Relaxed structures: LuInO3

Films of LuInO3 were cut with (001) or (100) faces. Each has the bulk's composition, and bare surfaces. Indices refer to the conventional cell of the ordered crystal (Pnma). The in-plane lattice was held at the bulk's, and all atoms relaxed.

LuInO3 (Pnma), relaxed in HSE06:
{"group": "Pnma", "cell": {"a": 5.71, "b": 8.187, "c": 5.405}, "sites": [["In", "4a", 0, 0, 0], ["Lu", "4c", 0.0629, 0.25, 0.4735], ["O", "4c", 0.0758, 0.75, 0.1506], ["O", "8d", 0.1927, 0.5802, 0.6895]]}

LuInO3 (Pnma), relaxed in r2SCAN+D4:
{"group": "Pnma", "cell": {"a": 5.713, "b": 8.125, "c": 5.392}, "sites": [["In", "4a", 0, 0, 0], ["Lu", "4c", 0.0641, 0.25, 0.4747], ["O", "4c", 0.0761, 0.75, 0.1518], ["O", "8d", 0.1902, 0.5795, 0.6862]]}

The (001) surface of LuInO3 (Pnma), 10.8 Å film, relaxed in HSE06:
40
Lattice="5.7101 0 0 0 8.1795 0 0 0 23.1016" pbc="T T F"
O 0.83 4.303 6.727
O 0.83 7.966 6.727
O 2.519 2.045 6.834
Lu 5.672 6.135 7.345
In 2.788 0.02 7.415
In 2.788 4.07 7.415
O 3.483 6.135 7.513
Lu 0.45 2.045 7.552
O 4.531 0.674 8.522
O 4.531 3.416 8.522
O 1.804 0.587 9.259
O 1.804 3.502 9.259
O 0.482 6.135 9.402
Lu 3.232 2.045 9.981
In 5.705 0.063 10.173
In 5.705 4.027 10.173
Lu 2.39 6.135 10.507
O 5.279 2.045 11.02
O 3.995 4.795 11.243
O 3.995 7.474 11.243
O 1.14 4.795 11.858
O 1.14 7.474 11.858
O 2.424 2.045 12.081
Lu 5.245 6.135 12.595
In 2.85 0.063 12.928
In 2.85 4.027 12.928
Lu 0.377 2.045 13.12
O 3.337 6.135 13.7
O 4.659 0.587 13.842
O 4.659 3.502 13.842
O 1.676 0.674 14.58
O 1.676 3.416 14.58
Lu 3.305 2.045 15.549
O 0.628 6.135 15.588
In 5.643 0.02 15.687
In 5.643 4.07 15.687
Lu 2.817 6.135 15.757
O 5.374 2.045 16.268
O 3.685 4.303 16.375
O 3.685 7.966 16.375

The (001) surface of LuInO3 (Pnma), 10.8 Å film, relaxed in PBEsol:
40
Lattice="5.705 0 0 0 8.1719 0 0 0 23.1016" pbc="T T F"
O 2.497 2.043 6.816
O 0.812 4.3 6.769
O 0.812 7.958 6.769
In 2.79 0.018 7.42
In 2.79 4.068 7.42
Lu 5.664 6.129 7.379
Lu 0.472 2.043 7.614
O 3.489 6.129 7.6
O 4.521 0.691 8.535
O 4.521 3.395 8.535
O 1.798 0.616 9.265
O 1.798 3.47 9.265
O 0.499 6.129 9.408
Lu 3.237 2.043 9.988
In 5.701 0.062 10.181
In 5.701 4.024 10.181
Lu 2.399 6.129 10.5
O 5.262 2.043 11.041
O 3.995 4.802 11.243
O 3.995 7.456 11.243
O 1.143 4.802 11.859
O 1.143 7.456 11.859
O 2.41 2.043 12.061
Lu 5.251 6.129 12.602
In 2.849 0.062 12.921
In 2.849 4.024 12.921
Lu 0.385 2.043 13.114
O 3.352 6.129 13.694
O 4.651 0.616 13.837
O 4.651 3.47 13.837
O 1.669 0.691 14.567
O 1.669 3.395 14.567
Lu 3.325 2.043 15.487
O 0.637 6.129 15.501
In 5.642 0.018 15.682
In 5.642 4.068 15.682
Lu 2.811 6.129 15.723
O 5.35 2.043 16.286
O 3.665 4.3 16.333
O 3.665 7.958 16.333

The (001) surface of LuInO3 (Pnma), 10.8 Å film, relaxed in r2SCAN:
40
Lattice="5.7171 0 0 0 8.1702 0 0 0 23.1016" pbc="T T F"
O 2.507 2.043 6.831
O 0.818 4.304 6.752
O 0.818 7.951 6.752
In 2.791 0.021 7.425
In 2.791 4.065 7.425
Lu 5.665 6.128 7.372
Lu 0.45 2.043 7.579
O 3.475 6.128 7.615
O 4.538 0.68 8.527
O 4.538 3.405 8.527
O 1.812 0.593 9.272
O 1.812 3.492 9.272
O 0.489 6.128 9.406
Lu 3.243 2.043 9.991
In 5.715 0.057 10.182
In 5.715 4.028 10.182
Lu 2.414 6.128 10.481
O 5.286 2.043 11.029
O 4.005 4.795 11.241
O 4.005 7.46 11.241
O 1.146 4.795 11.861
O 1.146 7.46 11.861
O 2.427 2.043 12.072
Lu 5.273 6.128 12.62
In 2.857 0.057 12.92
In 2.857 4.028 12.92
Lu 0.385 2.043 13.11
O 3.347 6.128 13.695
O 4.67 0.593 13.83
O 4.67 3.492 13.83
O 1.68 0.68 14.574
O 1.68 3.405 14.574
Lu 3.309 2.043 15.522
O 0.616 6.128 15.487
In 5.65 0.021 15.677
In 5.65 4.065 15.677
Lu 2.806 6.128 15.73
O 5.365 2.043 16.27
O 3.677 4.304 16.35
O 3.677 7.951 16.35

The (001) surface of LuInO3 (Pnma), 10.8 Å film, relaxed in r2SCAN+D4:
40
Lattice="5.7113 0 0 0 8.1332 0 0 0 23.1016" pbc="T T F"
O 2.503 2.033 6.835
O 0.811 4.28 6.755
O 0.811 7.92 6.755
In 2.785 0.02 7.435
In 2.785 4.046 7.435
Lu 5.65 6.1 7.38
Lu 0.437 2.033 7.568
O 3.462 6.1 7.637
O 4.538 0.675 8.529
O 4.538 3.392 8.529
O 1.822 0.575 9.286
O 1.822 3.491 9.286
O 0.486 6.1 9.407
Lu 3.244 2.033 9.999
In 0.001 0.054 10.185
In 0.001 4.012 10.185
Lu 2.418 6.1 10.471
O 5.284 2.033 11.03
O 4.002 4.772 11.24
O 4.002 7.428 11.24
O 1.147 4.772 11.862
O 1.147 7.428 11.862
O 2.428 2.033 12.072
Lu 5.274 6.1 12.63
In 2.856 0.054 12.917
In 2.856 4.012 12.917
Lu 0.389 2.033 13.103
O 3.341 6.1 13.695
O 4.678 0.575 13.816
O 4.678 3.491 13.816
O 1.682 0.675 14.573
O 1.682 3.392 14.573
Lu 3.293 2.033 15.533
O 0.607 6.1 15.465
In 5.64 0.02 15.667
In 5.64 4.046 15.667
Lu 2.794 6.1 15.722
O 5.358 2.033 16.266
O 3.667 4.28 16.347
O 3.667 7.92 16.347

The (100) surface of LuInO3 (Pnma), 11.4 Å film, relaxed in HSE06:
40
Lattice="8.1795 0 0 0 5.4076 0 0 0 23.7436" pbc="T T F"
O 4.265 3.45 6.812
O 8.004 3.45 6.812
O 6.135 0.748 7.129
Lu 2.045 2.84 7.444
Lu 6.135 2.759 7.748
In 4.238 5.343 7.651
In 8.031 5.343 7.651
O 2.045 4.855 7.887
O 0.674 1.613 8.68
O 3.416 1.613 8.68
O 4.706 4.488 9.486
O 7.563 4.488 9.486
O 6.135 1.91 9.925
Lu 2.045 0.205 10.052
In 4.145 2.71 10.417
In 8.125 2.71 10.417
O 2.045 3.519 10.736
Lu 6.135 5.302 10.901
O 0.656 1.069 11.541
O 3.434 1.069 11.541
O 4.746 3.773 12.202
O 7.524 3.773 12.202
Lu 2.045 2.598 12.842
O 6.135 0.816 13.007
In 0.055 0.006 13.327
In 4.035 0.006 13.327
Lu 6.135 2.909 13.692
O 2.045 4.614 13.818
O 0.617 1.784 14.257
O 3.473 1.784 14.257
O 4.764 4.316 15.064
O 7.505 4.316 15.064
O 6.135 2.151 15.856
Lu 2.045 0.055 15.996
In 0.148 2.64 16.092
In 3.941 2.64 16.092
Lu 6.135 0.136 16.299
O 2.045 3.452 16.615
O 0.176 0.746 16.932
O 3.914 0.746 16.932

The (100) surface of LuInO3 (Pnma), 11.4 Å film, relaxed in PBEsol:
40
Lattice="8.1719 0 0 0 5.3853 0 0 0 23.7436" pbc="T T F"
O 4.26 3.408 6.838
O 7.998 3.408 6.838
O 6.129 0.762 7.104
Lu 2.043 2.82 7.447
In 4.238 5.324 7.651
In 8.02 5.324 7.651
Lu 6.129 2.748 7.769
O 2.043 4.827 7.895
O 0.693 1.603 8.692
O 3.393 1.603 8.692
O 4.703 4.494 9.505
O 7.555 4.494 9.505
O 6.129 1.888 9.905
Lu 2.043 0.204 10.052
In 4.142 2.701 10.416
In 8.116 2.701 10.416
O 2.043 3.518 10.744
Lu 6.129 5.282 10.916
O 0.67 1.063 11.543
O 3.416 1.063 11.543
O 4.756 3.756 12.201
O 7.502 3.756 12.201
Lu 2.043 2.59 12.827
O 6.129 0.826 12.999
In 0.056 0.008 13.328
In 4.03 0.008 13.328
Lu 6.129 2.897 13.692
O 2.043 4.581 13.838
O 0.617 1.802 14.239
O 3.469 1.802 14.239
O 4.779 4.296 15.051
O 7.479 4.296 15.051
O 6.129 2.134 15.849
Lu 2.043 0.056 15.975
In 0.152 2.631 16.093
In 3.934 2.631 16.093
Lu 6.129 0.128 16.297
O 2.043 3.455 16.64
O 0.174 0.716 16.905
O 3.912 0.716 16.905

The (100) surface of LuInO3 (Pnma), 11.4 Å film, relaxed in r2SCAN:
40
Lattice="8.1702 0 0 0 5.3994 0 0 0 23.7436" pbc="T T F"
O 4.261 3.431 6.815
O 7.994 3.431 6.815
O 6.128 0.759 7.119
Lu 2.043 2.828 7.433
In 4.23 5.341 7.641
In 8.025 5.341 7.641
Lu 6.128 2.76 7.757
O 2.043 4.838 7.889
O 0.683 1.612 8.683
O 3.402 1.612 8.683
O 4.701 4.492 9.486
O 7.554 4.492 9.486
O 6.128 1.901 9.918
Lu 2.043 0.202 10.052
In 4.138 2.707 10.416
In 8.117 2.707 10.416
O 2.043 3.521 10.743
Lu 6.128 5.296 10.9
O 0.658 1.061 11.54
O 3.427 1.061 11.54
O 4.743 3.76 12.203
O 7.512 3.76 12.203
Lu 2.043 2.597 12.843
O 6.128 0.821 13
In 0.053 0.008 13.328
In 4.032 0.008 13.328
Lu 6.128 2.902 13.691
O 2.043 4.6 13.826
O 0.616 1.792 14.258
O 3.469 1.792 14.258
O 4.768 4.312 15.06
O 7.488 4.312 15.06
O 6.128 2.138 15.855
Lu 2.043 0.061 15.986
In 0.145 2.641 16.103
In 3.94 2.641 16.103
Lu 6.128 0.129 16.31
O 2.043 3.458 16.625
O 0.176 0.731 16.928
O 3.909 0.731 16.928

The (100) surface of LuInO3 (Pnma), 11.4 Å film, relaxed in r2SCAN+D4:
40
Lattice="8.1332 0 0 0 5.3885 0 0 0 23.7436" pbc="T T F"
O 4.24 3.422 6.814
O 7.96 3.422 6.814
O 6.1 0.759 7.115
Lu 2.033 2.821 7.429
In 4.21 5.332 7.64
In 7.99 5.332 7.64
Lu 6.1 2.756 7.764
O 2.033 4.83 7.889
O 0.678 1.612 8.686
O 3.389 1.612 8.686
O 4.677 4.484 9.485
O 7.523 4.484 9.485
O 6.1 1.895 9.919
Lu 2.033 0.2 10.052
In 4.118 2.702 10.418
In 8.081 2.702 10.418
O 2.033 3.513 10.747
Lu 6.1 5.287 10.901
O 0.653 1.054 11.54
O 3.414 1.054 11.54
O 4.719 3.748 12.203
O 7.48 3.748 12.203
Lu 2.033 2.592 12.843
O 6.1 0.819 12.997
In 0.052 0.007 13.326
In 4.015 0.007 13.326
Lu 6.1 2.894 13.691
O 2.033 4.589 13.825
O 0.611 1.79 14.259
O 3.456 1.79 14.259
O 4.744 4.306 15.058
O 7.455 4.306 15.058
O 6.1 2.136 15.855
Lu 2.033 0.062 15.98
In 0.143 2.637 16.103
In 3.923 2.637 16.103
Lu 6.1 0.127 16.315
O 2.033 3.454 16.628
O 0.173 0.728 16.93
O 3.893 0.728 16.93
